Relaxed point defects in Pb2TeO6 (P312)

Each is one defect in a periodic cell, named by the atoms that it adds and removes. Nearby atoms may have rearranged, and its site needn't be the most stable one. Unless it was free, the lattice is the bulk crystal's, which may come from another functional.

One O vacancy (O35Pb12Te6, charge +2), loosely relaxed in r2SCAN:
53
Lattice="8.2379 4.7561 0 0 9.5123 0 0 0 10.5954" pbc="T T T"
O 1.609 6.512 1.417
O 7.594 9.651 1.407
O 7.336 12.391 1.416
O 1.849 2.744 1.505
O 7.066 6.472 1.509
O 4.79 4.91 1.589
O 4.581 7.654 1.614
O 4.287 11.222 1.642
Te 0.008 6.334 2.522
Pb 8.214 7.945 2.595
Pb 5.593 12.711 2.632
Te 5.547 6.324 2.691
Pb 2.78 7.717 2.745
Te 2.808 1.805 2.85
O 0.773 4.931 3.619
O 0.867 7.704 3.647
O 3.241 9.626 3.572
O 6.694 11.174 3.678
O 1.163 1.758 3.806
O 6.292 4.902 3.758
O 6.428 7.663 3.778
O 3.756 2.987 3.929
O 3.989 6.4 3.87
Pb 2.715 4.805 5.448
Pb 5.56 9.497 5.373
Pb 8.233 14.257 5.372
O 1.856 2.89 6.841
O 1.56 6.506 6.825
O 7.53 9.661 6.795
O 7.3 12.41 6.804
O 4.773 4.922 6.862
O 7.07 6.441 6.854
O 4.6 7.685 6.871
O 2.046 9.654 6.852
O 4.321 11.16 6.858
Pb 0 3.18 7.938
Pb 5.46 3.154 7.923
Te 8.207 11.109 7.928
Te 5.484 6.352 7.96
Pb 2.729 7.934 7.986
Te 2.727 11.081 7.967
O 0.701 4.932 9.019
O 0.823 7.697 9.036
O 6.619 11.184 9.034
O 1.126 1.7 9.06
O 3.627 2.904 9.057
O 6.185 4.895 9.077
O 3.897 6.445 9.082
O 6.388 7.661 9.078
O 3.382 9.664 9.133
Pb 8.108 4.765 10.429
Pb 2.774 4.757 10.506
Pb 5.522 9.498 10.541

One O vacancy (O35Pb12Te6, charge +1, atomic moments summing to 0.8 μB), loosely relaxed in r2SCAN:
53
Lattice="8.2379 4.7561 0 0 9.5123 0 0 0 10.5954" pbc="T T T"
O 4.7 7.632 1.427
O 4.809 4.875 1.528
O 1.578 6.315 1.461
O 7.537 9.594 1.5
O 7.378 12.361 1.465
O 1.864 2.714 1.574
O 7.104 6.381 1.564
O 4.301 11.198 1.691
Pb 2.721 7.98 2.426
Te 0.022 6.277 2.595
Te 5.472 6.342 2.635
Pb 8.207 7.876 2.643
Pb 5.614 12.716 2.634
Te 2.845 1.798 2.934
O 0.705 4.844 3.723
O 3.85 6.529 3.654
O 0.894 7.603 3.69
O 6.361 7.664 3.749
O 6.667 11.168 3.716
O 6.165 4.936 3.787
O 3.386 9.72 3.796
O 1.178 1.718 3.864
O 3.748 3.088 3.917
Pb 2.74 4.97 5.307
Pb 0.001 9.435 5.328
Pb 5.524 9.481 5.315
O 1.876 2.916 6.828
O 7.079 6.44 6.843
O 1.56 6.519 6.841
O 2.02 9.654 6.849
O 7.529 9.686 6.819
O 4.319 11.153 6.847
O 7.313 12.424 6.818
O 4.789 4.926 6.861
O 4.599 7.668 6.866
Te 2.717 1.575 7.948
Pb 0.012 3.188 7.904
Pb 5.455 3.156 7.912
Te 8.214 11.122 7.947
Te 5.501 6.35 7.962
Pb 2.74 7.941 7.989
O 3.632 2.891 9.049
O 0.688 4.931 9.034
O 6.632 11.228 9.05
O 1.122 1.712 9.053
O 6.202 4.893 9.075
O 3.908 6.442 9.079
O 0.846 7.699 9.057
O 6.404 7.663 9.071
O 3.381 9.671 9.115
Pb 8.118 4.773 10.442
Pb 2.769 4.739 10.549
Pb 5.551 9.497 10.568

One Pb vacancy (O36Pb11Te6, charge -4), loosely relaxed in r2SCAN:
53
Lattice="8.2379 4.7561 0 0 9.5123 0 0 0 10.5954" pbc="T T T"
Pb 2.661 4.641 0.228
Pb 8.185 4.883 0.224
Pb 5.643 9.505 0.229
O 1.973 2.899 1.491
O 7.015 6.344 1.491
O 1.594 6.473 1.505
O 4.589 7.654 1.506
O 2.063 9.659 1.508
O 7.499 9.771 1.486
O 4.714 4.89 1.595
O 4.391 11.154 1.591
O 7.367 12.493 1.59
Te 2.671 1.631 2.647
Te 0.001 6.259 2.644
Te 5.565 6.382 2.648
Pb 2.75 7.929 2.634
Pb 5.493 3.171 2.656
O 3.85 6.404 3.705
O 0.87 7.747 3.692
O 3.518 9.648 3.704
O 1.227 1.6 3.808
O 3.654 2.902 3.784
O 6.169 4.898 3.79
O 0.751 5.025 3.806
O 6.272 7.651 3.802
O 6.651 11.227 3.787
Pb 0.059 0.129 5.065
Pb 2.606 4.741 5.069
Pb 5.576 9.392 5.062
O 1.844 2.883 6.83
O 4.799 4.915 6.826
O 1.59 6.458 6.833
O 7.072 6.465 6.831
O 4.594 7.657 6.838
O 2.05 9.653 6.835
O 7.559 9.664 6.83
O 4.325 11.203 6.824
O 7.352 12.41 6.825
Pb 0 3.168 7.944
Te 5.486 6.332 7.945
Te 2.75 11.085 7.941
Te 8.236 11.104 7.942
Pb 5.492 12.679 7.911
Pb 2.746 7.923 7.973
O 3.644 2.9 9.045
O 1.167 1.707 9.056
O 0.674 4.908 9.055
O 6.182 4.898 9.051
O 3.912 6.448 9.06
O 6.392 7.644 9.057
O 0.885 7.654 9.059
O 3.438 9.669 9.062
O 6.645 11.212 9.051

One Pb vacancy (O36Pb11Te6, charge -3, atomic moments summing to 0.9 μB), loosely relaxed in r2SCAN:
53
Lattice="8.2379 4.7561 0 0 9.5123 0 0 0 10.5954" pbc="T T T"
Pb 2.663 4.644 0.211
Pb 8.176 4.879 0.208
Pb 5.652 9.494 0.203
O 1.948 2.915 1.507
O 7.03 6.363 1.501
O 1.605 6.457 1.504
O 4.597 7.668 1.515
O 2.055 9.664 1.505
O 7.508 9.748 1.495
O 4.73 4.893 1.582
O 4.382 11.157 1.59
O 7.363 12.469 1.578
Te 2.681 1.626 2.642
Te 0.006 6.255 2.645
Te 5.566 6.383 2.648
Pb 2.748 7.934 2.628
Pb 5.498 12.68 2.659
O 3.858 6.41 3.703
O 0.866 7.745 3.682
O 3.491 9.658 3.725
O 1.201 1.619 3.778
O 3.645 2.914 3.774
O 6.181 4.898 3.785
O 0.758 5.009 3.8
O 6.297 7.655 3.796
O 6.646 11.209 3.784
Pb 0.05 0.128 5.086
Pb 2.607 4.743 5.092
Pb 5.577 9.384 5.076
O 1.846 2.889 6.83
O 4.793 4.912 6.824
O 1.595 6.459 6.832
O 7.074 6.457 6.834
O 4.599 7.664 6.848
O 2.048 9.656 6.836
O 7.554 9.667 6.834
O 4.328 11.197 6.828
O 7.356 12.42 6.825
Pb 0 3.17 7.944
Te 5.482 6.326 7.947
Te 0.004 6.356 7.941
Te 2.75 11.086 7.944
Pb 5.49 12.678 7.912
Pb 2.745 7.925 7.976
O 3.638 2.91 9.046
O 6.648 11.21 9.047
O 1.159 1.7 9.057
O 0.685 4.911 9.056
O 6.184 4.896 9.055
O 3.901 6.434 9.063
O 6.39 7.641 9.059
O 0.884 7.664 9.063
O 3.437 9.671 9.066

One Te vacancy (O36Pb12Te5, charge -4, atomic moments summing to 1.8 μB), loosely relaxed in r2SCAN:
53
Lattice="8.2379 4.7561 0 0 9.5123 0 0 0 10.5954" pbc="T T T"
Pb 2.635 4.778 0.197
Pb 0.046 9.376 0.22
Pb 5.588 9.604 0.191
O 1.74 3.116 1.238
O 1.937 9.458 1.24
O 4.598 11.244 1.183
O 4.759 4.923 1.487
O 7.106 6.409 1.488
O 4.634 7.7 1.491
O 1.601 6.462 1.64
O 7.548 9.653 1.616
O 7.333 12.43 1.648
Pb 0.263 3.024 2.646
Pb 5.225 3.028 2.645
Te 5.5 6.34 2.574
Pb 2.742 8.204 2.648
Te 8.233 11.087 2.721
O 6.201 4.901 3.659
O 3.904 6.465 3.665
O 6.407 7.678 3.656
O 0.729 4.911 3.806
O 0.851 7.693 3.811
O 6.622 11.154 3.798
O 0.916 1.695 4.075
O 3.793 3.116 4.091
O 3.528 9.441 4.087
Pb 2.871 4.787 5.101
Pb 8.15 4.841 5.091
Pb 5.441 9.396 5.083
O 1.877 2.932 6.85
O 4.831 4.909 6.779
O 7.085 6.456 6.79
O 4.597 7.645 6.776
O 2.002 9.667 6.85
O 1.583 6.464 6.885
O 7.553 9.674 6.871
O 4.349 11.159 6.863
O 7.343 12.421 6.878
Te 2.735 1.579 7.944
Pb 0.021 3.165 7.941
Pb 5.467 3.162 7.944
Te 5.497 6.34 7.905
Pb 2.748 7.953 7.942
Te 8.234 11.103 7.981
O 1.133 1.656 9.035
O 3.6 2.944 9.022
O 6.169 4.914 9.023
O 3.911 6.464 9.003
O 6.384 7.668 8.998
O 3.467 9.673 9.042
O 0.659 4.914 9.11
O 0.895 7.658 9.104
O 6.653 11.227 9.1

One Te vacancy (O36Pb12Te5, charge -2), loosely relaxed in r2SCAN:
53
Lattice="8.2379 4.7561 0 0 9.5123 0 0 0 10.5954" pbc="T T T"
Pb 2.573 4.841 0.325
Pb 0.037 9.308 0.339
Pb 5.669 9.584 0.299
O 4.681 11.257 1.233
O 1.658 3.141 1.286
O 1.955 9.367 1.348
O 4.75 4.95 1.729
O 4.695 7.722 1.734
O 7.125 6.371 1.765
O 7.555 9.648 1.846
O 1.613 6.452 1.895
O 7.33 12.432 1.897
Pb 0.331 2.97 2.811
Pb 5.155 2.989 2.76
Te 5.514 6.346 2.805
Pb 2.797 8.271 2.823
Te 8.233 11.084 2.922
O 6.161 4.854 3.923
O 3.885 6.523 3.902
O 6.474 7.686 3.93
O 3.52 3.205 4.034
O 0.762 4.895 4.033
O 0.83 7.746 4.04
O 6.576 11.095 4.02
O 0.952 1.454 4.146
O 3.781 9.604 4.142
Pb 2.835 4.846 5.174
Pb 8.09 4.757 5.172
Pb 5.57 9.381 5.185
O 1.898 2.996 6.617
O 4.733 4.948 6.629
O 7.115 6.341 6.645
O 4.699 7.743 6.626
O 1.921 9.646 6.626
O 4.393 11.119 6.631
O 1.601 6.382 6.664
O 7.385 9.675 6.652
O 7.378 12.545 6.657
Te 2.732 1.581 7.719
Pb 0.034 3.15 7.758
Pb 5.434 3.18 7.787
Te 5.497 6.343 7.777
Pb 2.741 7.956 7.762
Te 8.221 11.122 7.787
O 1.16 1.678 8.812
O 3.59 2.915 8.806
O 3.906 6.519 8.821
O 6.433 7.636 8.828
O 3.436 9.681 8.808
O 0.608 4.912 8.864
O 6.109 4.905 8.868
O 0.908 7.632 8.894
O 6.653 11.276 8.874

One Te vacancy (O36Pb12Te5, charge -3, atomic moments summing to 0.9 μB), loosely relaxed in r2SCAN:
53
Lattice="8.2379 4.7561 0 0 9.5123 0 0 0 10.5954" pbc="T T T"
Pb 2.633 4.815 0.189
Pb 0.036 9.35 0.212
Pb 5.611 9.591 0.196
O 4.582 11.197 1.214
O 1.781 3.121 1.254
O 1.917 9.463 1.256
O 4.748 4.934 1.507
O 7.116 6.393 1.528
O 4.658 7.728 1.524
O 7.575 9.629 1.637
O 1.606 6.459 1.673
O 7.319 12.408 1.666
Pb 5.209 3.019 2.644
Te 5.505 6.348 2.598
Pb 0.287 2.997 2.667
Pb 2.736 8.241 2.657
Te 8.233 11.082 2.743
O 6.164 4.882 3.692
O 3.9 6.503 3.685
O 6.443 7.659 3.704
O 0.737 4.897 3.836
O 0.838 7.699 3.84
O 6.605 11.134 3.816
O 3.679 3.151 4.031
O 0.953 1.596 4.053
O 3.551 9.482 4.11
Pb 2.861 4.836 5.12
Pb 8.12 4.805 5.117
Pb 5.466 9.373 5.105
O 1.882 2.952 6.823
O 4.817 4.918 6.759
O 7.086 6.444 6.782
O 4.605 7.657 6.77
O 1.993 9.675 6.828
O 7.547 9.671 6.846
O 4.352 11.174 6.829
O 1.593 6.46 6.852
O 7.353 12.439 6.851
Te 2.739 1.59 7.92
Pb 0.024 3.159 7.929
Pb 5.468 3.168 7.931
Te 5.493 6.34 7.898
Pb 2.746 7.97 7.928
Te 0.003 6.346 7.957
O 1.142 1.668 9.017
O 3.604 2.953 9.004
O 6.157 4.916 9.01
O 3.898 6.468 8.988
O 6.38 7.677 8.99
O 3.48 9.685 9.017
O 0.669 4.915 9.082
O 0.901 7.649 9.078
O 6.654 11.218 9.066

One Te vacancy (O36Pb12Te5, charge -5, atomic moments summing to 0.9 μB), relaxed in r2SCAN:
53
Lattice="8.2379 4.7561 0 0 9.5123 0 0 0 10.5954" pbc="T T T"
Pb 2.64 4.774 0.198
Pb 0.035 9.381 0.203
Pb 5.586 9.616 0.193
O 4.647 11.316 1.138
O 1.713 3.129 1.235
O 1.925 9.422 1.243
O 4.761 4.921 1.483
O 7.085 6.437 1.477
O 4.603 7.68 1.473
O 1.615 6.425 1.644
O 7.536 9.665 1.622
O 7.376 12.437 1.655
Pb 0.233 3.03 2.643
Te 5.486 6.352 2.564
Pb 5.264 12.546 2.64
Te 0.01 6.329 2.726
Pb 2.742 8.193 2.651
O 6.216 4.924 3.641
O 6.365 7.703 3.639
O 3.897 6.437 3.661
O 0.722 4.898 3.808
O 0.88 7.666 3.819
O 6.642 11.163 3.802
O 0.857 1.749 4.101
O 3.868 3.112 4.119
O 3.543 9.416 4.075
Pb 2.876 4.767 5.097
Pb 8.142 4.846 5.093
Pb 5.441 9.394 5.089
O 4.826 4.899 6.766
O 7.066 6.478 6.764
O 4.576 7.641 6.769
O 1.874 2.93 6.851
O 1.574 6.471 6.897
O 2.012 9.674 6.857
O 7.561 9.675 6.893
O 4.344 11.168 6.866
O 7.344 12.401 6.907
Te 2.738 1.588 7.947
Pb 0.011 3.161 7.936
Te 5.484 6.338 7.885
Pb 2.744 7.949 7.946
Pb 5.471 12.668 7.95
Te 0.004 6.337 8.007
O 1.138 1.668 9.035
O 3.602 2.945 9.029
O 6.153 4.914 8.996
O 3.908 6.46 8.994
O 6.382 7.642 8.985
O 3.458 9.677 9.044
O 0.664 4.895 9.124
O 0.918 7.632 9.13
O 6.661 11.231 9.123

One Te vacancy (O36Pb12Te5, charge -1, atomic moments summing to 0.9 μB), loosely relaxed in r2SCAN:
53
Lattice="8.2379 4.7561 0 0 9.5123 0 0 0 10.5954" pbc="T T T"
Pb 2.608 4.854 0.378
Pb 0.006 9.321 0.355
Pb 5.644 9.599 0.351
O 1.951 9.357 1.308
O 1.745 3.165 1.401
O 4.637 11.211 1.38
O 4.717 4.952 1.762
O 7.11 6.364 1.781
O 4.688 7.73 1.779
O 1.618 6.457 1.907
O 7.565 9.633 1.888
O 7.329 12.421 1.896
Pb 0.321 2.972 2.829
Pb 5.157 3.013 2.824
Te 5.502 6.347 2.837
Pb 2.774 8.298 2.822
Te 0.003 6.335 2.94
O 6.162 4.845 3.942
O 3.861 6.511 3.941
O 6.47 7.676 3.955
O 0.832 7.762 4.038
O 6.583 11.096 4.034
O 0.951 1.388 4.082
O 3.494 3.278 4.102
O 0.805 4.913 4.065
O 3.753 9.593 4.171
Pb 8.113 4.76 5.191
Pb 2.816 4.887 5.201
Pb 5.55 9.387 5.187
O 1.894 3.017 6.589
O 4.679 4.948 6.61
O 7.101 6.338 6.616
O 1.654 6.361 6.606
O 4.685 7.742 6.615
O 1.92 9.655 6.605
O 7.407 9.652 6.609
O 4.398 11.121 6.587
O 7.393 12.519 6.607
Te 2.743 1.595 7.688
Pb 0.018 3.142 7.748
Pb 5.449 3.163 7.748
Te 8.229 11.096 7.733
Te 5.486 6.345 7.757
Pb 2.757 7.97 7.755
O 1.167 1.685 8.78
O 3.608 2.92 8.775
O 0.641 4.907 8.814
O 6.118 4.888 8.812
O 3.9 6.51 8.811
O 0.91 7.625 8.812
O 6.423 7.63 8.813
O 3.45 9.697 8.779
O 6.661 11.248 8.816

One interstitial O atom (O37Pb12Te6, charge -2), loosely relaxed in r2SCAN:
55
Lattice="8.2379 4.7561 0 0 9.5123 0 0 0 10.5954" pbc="T T T"
Pb 5.592 9.768 0.004
O 5.838 12.238 0.003
Pb 8.223 14.162 0.023
O 4.658 5.027 1.491
O 7.052 6.444 1.53
O 7.637 9.751 1.54
O 1.833 2.862 1.561
O 4.231 10.955 1.638
O 1.685 6.436 1.699
O 4.597 7.726 1.663
O 1.918 9.633 1.754
O 7.682 12.621 1.824
Pb 5.515 12.645 2.171
Pb 8.206 7.927 2.638
Te 5.468 6.328 2.673
Te 2.703 1.582 2.764
Te 0.072 6.349 2.79
Pb 2.777 7.948 2.807
O 6.129 4.806 3.636
O 3.721 2.949 3.654
O 6.594 11.202 3.667
O 0.695 4.842 3.821
O 6.4 7.631 3.796
O 1.135 1.786 3.869
O 3.944 6.443 3.869
O 1.002 7.518 4.024
O 3.367 9.7 3.961
Pb 2.901 4.652 5.305
Pb 5.498 9.663 5.325
Pb 8.104 14.182 5.274
O 7.755 9.629 6.529
O 1.835 2.836 6.725
O 7.023 6.416 6.714
O 1.669 6.505 6.745
O 4.553 7.598 6.783
O 2.062 9.638 6.815
O 7.323 12.466 6.905
O 4.81 4.777 6.983
O 4.364 11.274 6.962
Te 0.052 6.282 7.763
Pb 8.202 7.894 7.799
Te 2.705 1.592 7.924
Te 5.484 6.32 7.91
Pb 2.76 7.943 7.972
Pb 5.517 12.621 8.425
O 6.651 10.765 8.684
O 0.781 4.843 8.859
O 6.365 7.722 8.911
O 1.064 1.652 8.952
O 0.868 7.542 9.031
O 3.417 2.977 9.061
O 6.301 5.034 9.084
O 3.911 6.454 9.07
O 3.392 9.703 9.096
Pb 2.634 4.81 10.591

One interstitial O atom (O37Pb12Te6, charge -1, atomic moments summing to 0.8 μB), loosely relaxed in r2SCAN:
55
Lattice="8.2379 4.7561 0 0 9.5123 0 0 0 10.5954" pbc="T T T"
Pb 0.096 9.562 0.027
Pb 5.507 9.61 0.013
O 5.52 12.203 0.032
O 4.68 4.988 1.533
O 7.06 6.451 1.545
O 7.598 9.699 1.5
O 1.838 2.843 1.586
O 1.656 6.441 1.618
O 7.518 12.496 1.559
O 4.596 7.698 1.652
O 1.906 9.626 1.749
O 4.235 10.94 1.69
Pb 5.466 12.638 2.338
Te 5.482 6.32 2.687
Te 0.027 6.353 2.675
Pb 8.213 7.94 2.655
Te 2.683 1.558 2.791
Pb 2.762 7.918 2.777
O 6.597 11.219 3.643
O 3.684 2.925 3.718
O 6.169 4.817 3.67
O 0.669 4.9 3.781
O 6.397 7.629 3.804
O 1.116 1.779 3.889
O 3.936 6.436 3.86
O 0.896 7.607 3.858
O 3.329 9.658 3.968
Pb 2.864 4.689 5.314
Pb 5.502 9.61 5.298
Pb 8.146 14.203 5.287
O 7.678 9.653 6.635
O 1.872 2.85 6.747
O 1.655 6.52 6.723
O 7.069 6.423 6.752
O 4.609 7.62 6.806
O 2.085 9.65 6.822
O 4.831 4.813 6.935
O 4.402 11.219 6.95
O 7.326 12.438 6.876
Pb 0.002 3.158 7.826
Te 0.076 6.314 7.81
Te 2.737 1.589 7.924
Te 5.521 6.312 7.925
Pb 2.791 7.936 7.951
Pb 5.54 12.633 8.262
O 0.833 4.868 8.87
O 6.753 10.936 8.901
O 1.116 1.687 8.983
O 3.501 2.972 9.044
O 0.922 7.598 9.014
O 6.411 7.688 8.961
O 6.308 4.975 9.083
O 3.939 6.447 9.064
O 3.402 9.696 9.101
Pb 2.672 4.804 10.581

One interstitial Pb atom (O36Pb13Te6, charge +4), loosely relaxed in r2SCAN:
55
Lattice="8.2379 4.7561 0 0 9.5123 0 0 0 10.5954" pbc="T T T"
Pb 2.743 1.584 0.002
Pb 2.748 5.153 0.003
Pb 5.835 9.314 0.002
Pb 7.898 14.069 0
O 1.565 6.593 1.433
O 7.673 9.616 1.434
O 7.234 12.33 1.435
O 1.937 2.857 1.613
O 4.803 4.9 1.56
O 7.086 6.462 1.564
O 4.589 7.656 1.566
O 2.046 9.761 1.615
O 4.251 11.161 1.616
Te 8.236 11.099 2.574
Pb 5.515 3.196 2.698
Te 5.493 6.338 2.681
Pb 2.753 7.892 2.698
Pb 8.204 7.935 2.696
Te 2.74 1.582 2.978
O 0.753 4.937 3.672
O 0.833 7.705 3.669
O 6.642 11.139 3.671
O 6.183 4.912 3.8
O 3.909 6.452 3.796
O 6.378 7.662 3.792
O 1.122 1.78 3.914
O 3.721 2.891 3.909
O 3.379 9.596 3.916
Pb 2.746 4.875 5.298
Pb 5.594 9.452 5.3
Pb 8.136 14.205 5.294
O 1.767 2.886 6.684
O 2.105 9.593 6.687
O 4.363 11.288 6.687
O 1.587 6.452 6.802
O 7.547 9.672 6.797
O 7.351 12.419 6.805
O 4.737 4.937 6.924
O 7.093 6.383 6.927
O 4.66 7.698 6.925
Te 2.741 11.093 7.622
Te 0 6.344 7.915
Pb 2.741 7.891 7.901
Pb 8.214 7.952 7.899
Pb 5.523 12.69 7.899
Te 5.497 6.339 8.022
O 1.238 1.644 8.986
O 3.553 2.857 8.982
O 0.683 4.901 9.034
O 0.903 7.663 9.033
O 3.441 9.759 8.986
O 6.647 11.219 9.034
O 6.056 4.856 9.165
O 3.931 6.591 9.163
O 6.494 7.575 9.159

One interstitial Pb atom (O36Pb13Te6, charge +2), loosely relaxed in r2SCAN:
55
Lattice="8.2379 4.7561 0 0 9.5123 0 0 0 10.5954" pbc="T T T"
Pb 5.492 9.162 0.004
O 1.9 2.889 1.511
O 7.053 6.423 1.516
O 1.517 6.543 1.492
O 4.559 7.548 1.508
O 2.172 9.678 1.501
O 7.531 9.7 1.508
O 7.233 12.474 1.733
O 4.793 4.788 1.759
O 4.445 11.261 1.758
Pb 0.007 3.169 2.578
Te 2.762 1.595 2.69
Te 5.502 6.318 2.696
Pb 2.747 7.924 2.69
Te 8.216 11.105 2.678
Pb 5.493 12.682 3.18
O 1.126 1.687 3.699
O 0.718 4.888 3.693
O 6.401 7.693 3.702
O 3.924 6.493 3.809
O 0.908 7.635 3.789
O 3.401 9.66 3.808
O 3.527 2.907 3.926
O 6.242 5.001 3.934
O 6.71 11.117 3.924
Pb 0.154 0.091 5.295
Pb 2.592 4.847 5.295
Pb 5.492 9.336 5.292
O 4.743 5.01 6.661
O 4.281 11.116 6.656
O 7.454 12.419 6.663
O 1.826 2.868 6.775
O 7.069 6.487 6.789
O 7.573 9.671 6.798
O 1.618 6.453 6.892
O 4.597 7.698 6.895
O 2.027 9.639 6.884
Pb 5.492 3.173 7.407
Pb 0 3.176 7.9
Te 5.493 6.321 7.902
Te 2.763 11.102 7.892
Te 8.219 11.125 7.907
Pb 2.751 7.931 8.009
O 3.735 2.976 8.82
O 6.19 4.786 8.841
O 6.544 11.285 8.856
O 1.231 1.797 9.083
O 0.58 4.935 9.09
O 3.934 6.423 9.075
O 6.431 7.554 9.091
O 0.856 7.665 9.077
O 3.447 9.712 9.078
Pb 0.313 0.181 10.592
Pb 5.472 3.181 10.592
Pb 2.446 4.931 10.587

One interstitial Pb atom (O36Pb13Te6, charge +3, atomic moments summing to 0.9 μB), loosely relaxed in r2SCAN:
55
Lattice="8.2379 4.7561 0 0 9.5123 0 0 0 10.5954" pbc="T T T"
Pb 2.747 5.148 0.002
Pb 5.831 9.316 0.002
Pb 2.749 11.097 0.002
Pb 7.901 14.072 -0.001
O 4.814 4.889 1.538
O 7.09 6.475 1.54
O 1.571 6.575 1.474
O 4.577 7.654 1.544
O 7.652 9.618 1.478
O 7.246 12.343 1.475
O 1.949 2.892 1.755
O 2.008 9.751 1.758
O 4.28 11.13 1.765
Te 5.495 6.337 2.644
Te 8.236 11.1 2.612
Pb 5.494 3.184 2.729
Pb 2.757 7.918 2.727
Pb 8.225 7.92 2.726
Te 2.741 11.093 3.051
O 0.729 4.937 3.717
O 0.848 7.683 3.715
O 6.657 11.165 3.722
O 6.184 4.92 3.772
O 3.917 6.445 3.768
O 6.372 7.656 3.768
O 1.111 1.762 3.99
O 3.711 2.911 3.985
O 3.403 9.594 3.994
Pb 2.745 4.883 5.299
Pb 5.6 9.448 5.299
Pb 8.13 14.202 5.294
O 1.775 2.905 6.607
O 2.08 9.591 6.609
O 4.374 11.27 6.61
O 1.577 6.449 6.828
O 7.545 9.681 6.825
O 7.359 12.416 6.832
O 4.762 4.937 6.878
O 7.08 6.405 6.879
O 4.644 7.676 6.879
Te 2.74 11.091 7.548
Pb 2.737 7.918 7.871
Pb 8.237 7.941 7.869
Pb 5.504 12.675 7.869
Te 5.497 6.34 7.984
Te 8.236 11.101 7.954
O 1.211 1.617 8.842
O 3.541 2.897 8.834
O 3.48 9.75 8.841
O 0.675 4.891 9.056
O 6.073 4.86 9.124
O 3.922 6.574 9.12
O 6.482 7.591 9.119
O 0.917 7.658 9.058
O 6.64 11.231 9.057

One interstitial Te atom (O36Pb12Te7, charge +6), loosely relaxed in r2SCAN:
55
Lattice="8.2379 4.7561 0 0 9.5123 0 0 0 10.5954" pbc="T T T"
Te 5.975 11.192 0.551
O 6.986 6.502 1.495
O 4.406 7.372 1.535
O 7.174 9.991 1.513
O 2.2 9.638 1.572
O 7.038 12.471 1.616
O 1.874 2.851 1.722
O 1.397 6.558 1.692
O 4.801 4.765 1.921
O 4.508 11.292 1.909
Pb 8.205 7.855 2.642
Te 5.5 6.341 2.751
Pb 2.721 7.883 2.784
Te 2.682 10.981 2.835
Te 8.135 11.228 2.839
Pb 5.326 3.317 3.368
O 0.487 4.898 3.711
O 6.355 7.79 3.692
O 0.989 1.492 3.845
O 3.971 6.505 3.929
O 0.753 7.873 3.894
O 3.413 9.58 3.915
O 6.42 5.034 4.023
O 6.625 11.313 4.011
O 3.413 2.787 4.053
Pb 2.632 4.822 5.29
Pb 5.536 9.456 5.327
Pb 0.075 0.07 5.386
O 7.242 6.373 6.594
O 1.943 9.707 6.637
O 1.916 2.959 6.716
O 4.752 4.887 6.69
O 1.641 6.51 6.659
O 4.74 7.624 6.681
O 4.364 11.174 6.743
O 7.463 12.585 6.723
O 7.567 9.802 6.799
Te 5.613 6.25 7.721
Pb 2.835 7.941 7.659
Te 2.758 1.63 7.837
Pb 0.113 3.295 7.801
Pb 5.509 12.666 7.776
Te 0.134 6.443 7.877
O 6.587 7.517 8.823
O 3.389 9.629 8.841
O 1.189 1.765 8.946
O 6.26 4.857 8.87
O 1.067 7.746 8.923
O 3.685 2.907 8.978
O 0.846 4.999 8.961
O 4.121 6.633 9.017
O 6.815 11.368 9.029
Pb 5.042 8.417 10.245
Pb 0.184 0.119 10.375
Pb 2.788 4.728 10.484

One interstitial Te atom (O36Pb12Te7, charge +4), loosely relaxed in r2SCAN:
55
Lattice="8.2379 4.7561 0 0 9.5123 0 0 0 10.5954" pbc="T T T"
Pb 5.832 9.311 0.003
Te 2.754 11.088 0.003
Pb 7.9 14.067 0.001
O 1.563 6.599 1.432
O 7.671 9.615 1.43
O 7.232 12.325 1.433
O 1.939 2.823 1.582
O 4.805 4.901 1.559
O 7.081 6.467 1.557
O 4.586 7.66 1.571
O 2.061 9.766 1.627
O 4.237 11.166 1.617
Te 8.235 11.099 2.573
Pb 5.515 3.196 2.696
Te 5.493 6.34 2.678
Pb 2.752 7.893 2.706
Pb 8.205 7.934 2.686
Te 2.742 11.09 2.99
O 0.757 4.934 3.661
O 0.832 7.698 3.672
O 6.645 11.144 3.674
O 6.181 4.913 3.795
O 3.911 6.451 3.796
O 6.384 7.655 3.794
O 1.119 1.778 3.903
O 3.709 2.906 3.896
O 3.395 9.599 3.92
Pb 8.121 4.688 5.296
Pb 2.747 4.884 5.302
Pb 5.608 9.448 5.297
O 1.774 2.901 6.699
O 2.079 9.601 6.686
O 4.364 11.291 6.694
O 1.58 6.458 6.793
O 7.547 9.671 6.803
O 7.348 12.415 6.807
O 4.736 4.933 6.932
O 7.089 6.383 6.93
O 4.657 7.69 6.918
Te 2.74 11.089 7.611
Te 0.001 6.344 7.918
Pb 2.739 7.896 7.89
Pb 8.213 7.951 7.904
Pb 5.526 12.688 7.909
Te 5.493 6.34 8.023
O 1.264 1.661 9.002
O 3.555 2.831 9.005
O 0.687 4.901 9.033
O 0.909 7.658 9.033
O 3.434 9.764 8.963
O 6.65 11.22 9.04
O 6.052 4.86 9.17
O 3.927 6.599 9.16
O 6.493 7.577 9.161
Pb 2.745 5.159 10.593
